Relaxed structures: Fm-3m SrO(100) on P-4m2 HgCdTe2(100) [zincblende (110)]

9 cells of SrO(100) on 4 of HgCdTe2(100), with [01-2] along [021]; the film is strained by +3.6% and −2.2% in the plane and −0.2% along its normal. The learned potential PET-MAD placed the film on the substrate, for up to three pairs of terminations. DFT then relaxed up to 6 Å on each side of the interface, with the rest of the substrate held and the rest of the film rigid, and the same atoms of each slab alone.

The interface (20 Cd, 20 Hg, 63 O, 63 Sr and 40 Te atoms), relaxed in r2SCAN+rVV10:
206
Lattice="9.2178 6.5552 0 -9.2178 6.5552 0 0 0 53.76" pbc="T T F"
Te -2.307 4.779 7.238
Te 2.302 4.779 7.238
Te -2.307 11.334 7.238
Te 2.302 11.334 7.238
Hg -4.61 6.106 8.037
Hg -0.001 6.106 8.037
Hg 4.608 6.106 8.037
Hg -0.001 12.661 8.037
Cd -2.302 3.359 9.678
Cd 2.307 3.359 9.678
Cd -2.302 9.914 9.678
Cd 2.307 9.914 9.678
Te 0.002 1.704 9.78
Te -4.607 8.259 9.78
Te 0.002 8.259 9.78
Te 4.611 8.259 9.78
Hg 0 0 12.061
Te -2.304 4.909 12.061
Te 2.304 4.909 12.061
Hg -4.609 6.555 12.061
Hg 0 6.555 12.061
Hg 4.609 6.555 12.061
Te -2.304 11.464 12.061
Te 2.304 11.464 12.061
Te 0 1.646 14.365
Cd -2.304 3.278 14.365
Cd 2.304 3.278 14.365
Te -4.609 8.201 14.365
Te 0 8.201 14.365
Te 4.609 8.201 14.365
Cd -2.304 9.833 14.365
Cd 2.304 9.833 14.365
Hg 0 0 16.67
Te -2.304 4.909 16.67
Te 2.304 4.909 16.67
Hg -4.609 6.555 16.67
Hg 0 6.555 16.67
Hg 4.609 6.555 16.67
Te -2.304 11.464 16.67
Te 2.304 11.464 16.67
Te 0 1.646 18.974
Cd -2.304 3.278 18.974
Cd 2.304 3.278 18.974
Te -4.609 8.201 18.974
Te 0 8.201 18.974
Te 4.609 8.201 18.974
Cd -2.304 9.833 18.974
Cd 2.304 9.833 18.974
Hg 0 0 21.278
Te -2.304 4.909 21.278
Te 2.304 4.909 21.278
Hg -4.609 6.555 21.278
Hg 0 6.555 21.278
Hg 4.609 6.555 21.278
Te -2.304 11.464 21.278
Te 2.304 11.464 21.278
Te 0 1.646 23.583
Cd -2.304 3.278 23.583
Cd 2.304 3.278 23.583
Te -4.609 8.201 23.583
Te 0 8.201 23.583
Te 4.609 8.201 23.583
Cd -2.304 9.833 23.583
Cd 2.304 9.833 23.583
Te -6.874 5.057 25.777
Te -2.396 5.079 25.76
Hg 4.459 6.369 25.777
Hg -0.163 12.969 25.76
Hg 0.052 6.496 25.876
Hg -4.712 7 26.044
Te -2.39 11.303 26.041
Te 2.249 4.667 26.134
Cd -2.178 2.864 27.331
Cd 2.432 9.431 27.431
Te 4.738 8.058 28.075
Te -0.056 1.345 28.197
Te 0.147 8.093 28.199
Te -4.413 7.944 28.544
Cd 2.29 2.952 28.605
Cd -2.116 9.904 28.553
O -2.007 10.498 30.687
O 2.152 3.304 30.818
Sr 6.741 6.62 31.032
Sr -3.514 5.062 31.15
Sr 1.608 5.909 31.084
Sr 0.642 10.861 31.132
Sr -0.478 2.919 31.18
Sr 4.681 3.652 31.184
Sr -6.571 7.148 31.175
Sr -1.439 7.865 31.213
Sr 3.678 8.709 31.216
O -2.949 2.547 31.311
O -6.07 4.692 31.273
O -0.941 5.414 31.297
O 4.188 6.123 31.316
O 0.124 0.249 31.367
O -3.974 7.646 31.413
O 1.146 8.367 31.386
Sr 0.076 0.319 33.734
Sr -2.983 2.51 33.742
O -0.381 2.892 33.708
Sr 2.132 3.251 33.73
O 4.698 3.615 33.694
Sr -6.059 4.688 33.74
O -3.506 5.05 33.715
Sr -0.932 5.417 33.741
O 1.625 5.746 33.684
Sr 4.191 6.168 33.727
O 6.748 6.473 33.675
O -6.575 7.283 33.705
O -1.449 8.014 33.723
O 3.689 8.717 33.748
Sr -1.96 10.533 33.748
O 0.553 10.868 33.7
Sr -4.016 7.602 33.771
Sr 1.115 8.338 33.766
O 0.088 0.327 36.295
O -2.984 2.512 36.295
Sr -0.424 2.876 36.295
O 2.137 3.24 36.295
Sr 4.697 3.605 36.295
O -6.057 4.697 36.295
Sr -3.496 5.061 36.295
O -0.936 5.426 36.295
Sr 1.625 5.79 36.295
O 4.185 6.154 36.295
Sr 6.746 6.518 36.295
Sr -6.569 7.246 36.295
O -4.008 7.611 36.295
Sr -1.448 7.975 36.295
O 1.113 8.339 36.295
Sr 3.673 8.703 36.295
O -1.96 10.524 36.295
Sr 0.6 10.888 36.295
Sr 0.088 0.327 38.864
Sr -2.984 2.512 38.864
O -0.424 2.876 38.864
Sr 2.137 3.24 38.864
O 4.697 3.605 38.864
Sr -6.057 4.697 38.864
O -3.496 5.061 38.864
Sr -0.936 5.426 38.864
O 1.625 5.79 38.864
Sr 4.185 6.154 38.864
O 6.746 6.518 38.864
O -6.569 7.246 38.864
Sr -4.008 7.611 38.864
O -1.448 7.975 38.864
Sr 1.113 8.339 38.864
O 3.673 8.703 38.864
Sr -1.96 10.524 38.864
O 0.6 10.888 38.864
O 0.088 0.327 41.432
O -2.984 2.512 41.432
Sr -0.424 2.876 41.432
O 2.137 3.24 41.432
Sr 4.697 3.605 41.432
O -6.057 4.697 41.432
Sr -3.496 5.061 41.432
O -0.936 5.426 41.432
Sr 1.625 5.79 41.432
O 4.185 6.154 41.432
Sr 6.746 6.518 41.432
Sr -6.569 7.246 41.432
O -4.008 7.611 41.432
Sr -1.448 7.975 41.432
O 1.113 8.339 41.432
Sr 3.673 8.703 41.432
O -1.96 10.524 41.432
Sr 0.6 10.888 41.432
Sr 0.09 0.329 44.001
Sr -2.983 2.514 44.001
O -0.425 2.874 44.002
Sr 2.138 3.242 44.001
O 4.696 3.603 44.002
Sr -6.056 4.699 44.001
O -3.498 5.059 44.002
Sr -0.935 5.428 44.001
O 1.623 5.788 44.002
Sr 4.186 6.156 44.001
O 6.744 6.516 44.002
O -6.571 7.244 44.002
Sr -4.007 7.612 44.001
O -1.449 7.973 44.002
Sr 1.114 8.341 44.001
O 3.672 8.701 44.002
Sr -1.959 10.526 44.001
O 0.599 10.886 44.002
O 0.088 0.317 46.47
O -2.985 2.502 46.47
Sr -0.425 2.874 46.536
O 2.136 3.23 46.47
Sr 4.696 3.603 46.536
O -6.058 4.687 46.47
Sr -3.498 5.059 46.536
O -0.936 5.415 46.47
Sr 1.623 5.788 46.536
O 4.185 6.144 46.47
Sr 6.744 6.516 46.536
Sr -6.57 7.245 46.536
O -4.009 7.6 46.47
Sr -1.449 7.973 46.536
O 1.112 8.329 46.47
Sr 3.672 8.701 46.536
O -1.961 10.514 46.47
Sr 0.599 10.886 46.536

The strained slab of Fm-3m SrO(100) alone (63 O and 63 Sr atoms), relaxed in r2SCAN+rVV10:
126
Lattice="9.2178 6.5552 0 -9.2178 6.5552 0 0 0 28.8" pbc="T T F"
Sr -0.421 2.869 6.742
Sr 4.7 3.597 6.742
Sr -3.494 5.054 6.742
Sr 1.627 5.782 6.742
Sr 6.748 6.511 6.742
Sr -6.566 7.239 6.742
Sr -1.445 7.968 6.742
Sr 3.676 8.696 6.742
Sr 0.603 10.881 6.742
O 0.092 0.317 6.798
O -2.981 2.502 6.798
O 2.14 3.23 6.798
O -6.053 4.687 6.798
O -0.932 5.415 6.798
O 4.189 6.144 6.798
O -4.005 7.6 6.798
O 1.116 8.329 6.798
O -1.957 10.514 6.798
O -0.421 2.869 9.247
O 4.7 3.597 9.247
O -3.493 5.054 9.247
O 1.628 5.782 9.247
O 6.749 6.511 9.247
O -6.566 7.239 9.247
O -1.445 7.967 9.247
O 3.676 8.696 9.247
O 0.604 10.881 9.247
Sr 0.092 0.321 9.273
Sr -2.981 2.506 9.273
Sr 2.14 3.234 9.273
Sr -6.054 4.691 9.273
Sr -0.933 5.419 9.273
Sr 4.188 6.147 9.273
Sr -4.005 7.604 9.273
Sr 1.116 8.332 9.273
Sr -1.957 10.517 9.273
O 0.092 0.321 11.832
O -2.98 2.506 11.832
Sr -0.42 2.87 11.832
O 2.14 3.235 11.832
Sr 4.701 3.599 11.832
O -6.053 4.691 11.832
Sr -3.493 5.055 11.832
O -0.932 5.42 11.832
Sr 1.628 5.784 11.832
O 4.189 6.148 11.832
Sr 6.749 6.512 11.832
Sr -6.565 7.24 11.832
O -4.005 7.605 11.832
Sr -1.444 7.969 11.832
O 1.116 8.333 11.832
Sr 3.677 8.697 11.832
O -1.956 10.518 11.832
Sr 0.604 10.882 11.832
Sr 0.092 0.321 14.4
Sr -2.98 2.506 14.4
O -0.42 2.87 14.4
Sr 2.14 3.235 14.4
O 4.701 3.599 14.4
Sr -6.053 4.691 14.4
O -3.493 5.055 14.4
Sr -0.932 5.42 14.4
O 1.628 5.784 14.4
Sr 4.189 6.148 14.4
O 6.749 6.512 14.4
O -6.565 7.24 14.4
Sr -4.005 7.605 14.4
O -1.444 7.969 14.4
Sr 1.116 8.333 14.4
O 3.677 8.697 14.4
Sr -1.956 10.518 14.4
O 0.604 10.882 14.4
O 0.092 0.321 16.969
O -2.98 2.506 16.969
Sr -0.42 2.87 16.969
O 2.14 3.235 16.969
Sr 4.701 3.599 16.969
O -6.053 4.691 16.969
Sr -3.493 5.055 16.969
O -0.932 5.42 16.969
Sr 1.628 5.784 16.969
O 4.189 6.148 16.969
Sr 6.749 6.512 16.969
Sr -6.565 7.24 16.969
O -4.005 7.605 16.969
Sr -1.444 7.969 16.969
O 1.116 8.333 16.969
Sr 3.677 8.697 16.969
O -1.956 10.518 16.969
Sr 0.604 10.882 16.969
Sr 0.093 0.323 19.538
Sr -2.979 2.508 19.538
O -0.421 2.868 19.539
Sr 2.142 3.236 19.538
O 4.699 3.597 19.539
Sr -6.052 4.693 19.538
O -3.494 5.053 19.539
Sr -0.931 5.422 19.538
O 1.627 5.782 19.539
Sr 4.19 6.15 19.538
O 6.748 6.51 19.539
O -6.567 7.238 19.539
Sr -4.003 7.607 19.538
O -1.446 7.967 19.539
Sr 1.118 8.335 19.538
O 3.675 8.695 19.539
Sr -1.955 10.52 19.538
O 0.603 10.88 19.539
O 0.091 0.311 22.007
O -2.981 2.496 22.007
O 2.14 3.224 22.007
O -6.054 4.681 22.007
O -0.933 5.409 22.007
O 4.188 6.138 22.007
O -4.005 7.594 22.007
O 1.116 8.323 22.007
O -1.957 10.508 22.007
Sr -0.421 2.869 22.073
Sr 4.7 3.597 22.073
Sr -3.494 5.053 22.073
Sr 1.627 5.782 22.073
Sr 6.748 6.51 22.073
Sr -6.566 7.239 22.073
Sr -1.445 7.967 22.073
Sr 3.676 8.695 22.073
Sr 0.603 10.88 22.073

The interface (20 Cd, 20 Hg, 63 O, 63 Sr and 40 Te atoms), relaxed in r2SCAN+rVV10:
206
Lattice="9.2178 6.5552 0 -9.2178 6.5552 0 0 0 53.76" pbc="T T F"
Te 0.003 1.51 6.954
Te -4.606 8.066 6.954
Te 0.003 8.066 6.954
Te 4.612 8.066 6.954
Cd -2.301 2.846 7.775
Cd 2.307 2.846 7.775
Cd -2.302 9.401 7.775
Cd 2.307 9.401 7.775
Hg 0.003 0.12 9.378
Hg -4.606 6.675 9.378
Hg 0.003 6.675 9.378
Hg 4.612 6.675 9.378
Te -6.912 4.975 9.546
Te -2.304 4.975 9.546
Te 2.305 4.975 9.546
Te 6.914 4.975 9.546
Te 0 1.646 11.8
Cd -2.304 3.278 11.8
Cd 2.304 3.278 11.8
Te -4.609 8.201 11.8
Te 0 8.201 11.8
Te 4.609 8.201 11.8
Cd -2.304 9.833 11.8
Cd 2.304 9.833 11.8
Hg 0 0 14.104
Te -2.304 4.909 14.104
Te 2.304 4.909 14.104
Hg -4.609 6.555 14.104
Hg 0 6.555 14.104
Hg 4.609 6.555 14.104
Te -2.304 11.464 14.104
Te 2.304 11.464 14.104
Te 0 1.646 16.409
Cd -2.304 3.278 16.409
Cd 2.304 3.278 16.409
Te -4.609 8.201 16.409
Te 0 8.201 16.409
Te 4.609 8.201 16.409
Cd -2.304 9.833 16.409
Cd 2.304 9.833 16.409
Hg 0 0 18.713
Te -2.304 4.909 18.713
Te 2.304 4.909 18.713
Hg -4.609 6.555 18.713
Hg 0 6.555 18.713
Hg 4.609 6.555 18.713
Te -2.304 11.464 18.713
Te 2.304 11.464 18.713
Te 0 1.646 21.018
Cd -2.304 3.278 21.018
Cd 2.304 3.278 21.018
Te -4.609 8.201 21.018
Te 0 8.201 21.018
Te 4.609 8.201 21.018
Cd -2.304 9.833 21.018
Cd 2.304 9.833 21.018
Hg 0 0 23.322
Te -2.304 4.909 23.322
Te 2.304 4.909 23.322
Hg -4.609 6.555 23.322
Hg 0 6.555 23.322
Hg 4.609 6.555 23.322
Te -2.304 11.464 23.322
Te 2.304 11.464 23.322
Te 0.038 1.74 25.564
Te -0.006 8.181 25.645
Te 4.609 8.208 25.617
Te -4.576 8.277 25.585
Cd -2.315 3.313 25.669
Cd 2.351 3.389 25.726
Cd 2.287 9.833 25.653
Cd -2.255 9.909 25.71
Hg -4.516 6.111 27.309
Hg 0.129 12.72 27.313
Hg 0.056 6.019 27.439
Hg 4.706 6.083 27.423
Te 2.38 11.327 28.028
Te -2.298 4.699 28.114
Te -2.171 11.374 28.11
Te 2.379 4.747 28.193
Sr 1.114 3.445 31.415
Sr 3.16 6.373 31.429
Sr 8.28 7.086 31.421
Sr -5.032 7.819 31.426
Sr 0.092 8.563 31.417
Sr 5.215 9.291 31.406
Sr -2.986 10.722 31.443
O -1.43 3.073 31.506
O 3.69 3.806 31.509
O -4.519 5.281 31.5
Sr -1.957 5.649 31.451
O 0.59 6.015 31.476
O 5.707 6.738 31.473
O -7.6 7.462 31.488
O -2.47 8.183 31.502
O 2.66 8.904 31.506
O -0.413 11.098 31.511
Sr 2.139 11.462 31.457
O 1.118 3.454 33.942
O 3.164 6.363 33.944
O 8.283 7.09 33.938
O -5.031 7.819 33.94
O 0.093 8.549 33.938
O 5.216 9.279 33.936
Sr -1.442 3.085 33.967
Sr 3.675 3.816 33.971
Sr -4.515 5.271 33.972
O -1.954 5.637 33.957
Sr 0.606 6.002 33.963
Sr 5.723 6.733 33.96
Sr -7.592 7.46 33.965
Sr -2.467 8.187 33.971
Sr 2.656 8.913 33.968
O -2.98 10.737 33.956
Sr -0.421 11.099 33.975
O 2.143 11.465 33.964
O -1.443 3.087 36.527
Sr 1.117 3.451 36.527
O 3.678 3.815 36.527
O -4.516 5.272 36.527
Sr -1.955 5.636 36.527
O 0.605 6 36.527
Sr 3.166 6.365 36.527
O 5.726 6.729 36.527
Sr 8.287 7.093 36.527
O -7.588 7.457 36.527
Sr -5.028 7.821 36.527
O -2.467 8.185 36.527
Sr 0.093 8.55 36.527
O 2.654 8.914 36.527
Sr 5.214 9.278 36.527
Sr -2.979 10.735 36.527
O -0.419 11.099 36.527
Sr 2.142 11.463 36.527
Sr -1.443 3.087 39.095
O 1.117 3.451 39.095
Sr 3.678 3.815 39.095
Sr -4.516 5.272 39.095
O -1.955 5.636 39.095
Sr 0.605 6 39.095
O 3.166 6.365 39.095
Sr 5.726 6.729 39.095
O 8.287 7.093 39.095
Sr -7.588 7.457 39.095
O -5.028 7.821 39.095
Sr -2.467 8.185 39.095
O 0.093 8.55 39.095
Sr 2.654 8.914 39.095
O 5.214 9.278 39.095
O -2.979 10.735 39.095
Sr -0.419 11.099 39.095
O 2.142 11.463 39.095
O -1.443 3.087 41.664
Sr 1.117 3.451 41.664
O 3.678 3.815 41.664
O -4.516 5.272 41.664
Sr -1.955 5.636 41.664
O 0.605 6 41.664
Sr 3.166 6.365 41.664
O 5.726 6.729 41.664
Sr 8.287 7.093 41.664
O -7.588 7.457 41.664
Sr -5.028 7.821 41.664
O -2.467 8.185 41.664
Sr 0.093 8.55 41.664
O 2.654 8.914 41.664
Sr 5.214 9.278 41.664
Sr -2.979 10.735 41.664
O -0.419 11.099 41.664
Sr 2.142 11.463 41.664
Sr -1.442 3.089 44.233
O 1.116 3.449 44.234
Sr 3.679 3.817 44.233
Sr -4.514 5.274 44.233
O -1.957 5.634 44.234
Sr 0.607 6.002 44.233
O 3.164 6.362 44.234
Sr 5.728 6.731 44.233
O 8.285 7.091 44.234
Sr -7.587 7.459 44.233
O -5.029 7.819 44.234
Sr -2.466 8.187 44.233
O 0.092 8.547 44.234
Sr 2.655 8.916 44.233
O 5.213 9.276 44.234
O -2.981 10.733 44.234
Sr -0.418 11.101 44.233
O 2.14 11.461 44.234
O -1.444 3.077 46.702
O 3.677 3.805 46.702
O -4.516 5.262 46.702
O 0.605 5.99 46.702
O 5.726 6.718 46.702
O -7.589 7.447 46.702
O -2.468 8.175 46.702
O 2.653 8.903 46.702
O -0.419 11.089 46.702
Sr 1.116 3.449 46.768
Sr -1.956 5.634 46.768
Sr 3.165 6.363 46.768
Sr 8.286 7.091 46.768
Sr -5.029 7.819 46.768
Sr 0.092 8.548 46.768
Sr 5.213 9.276 46.768
Sr -2.98 10.733 46.768
Sr 2.14 11.461 46.768
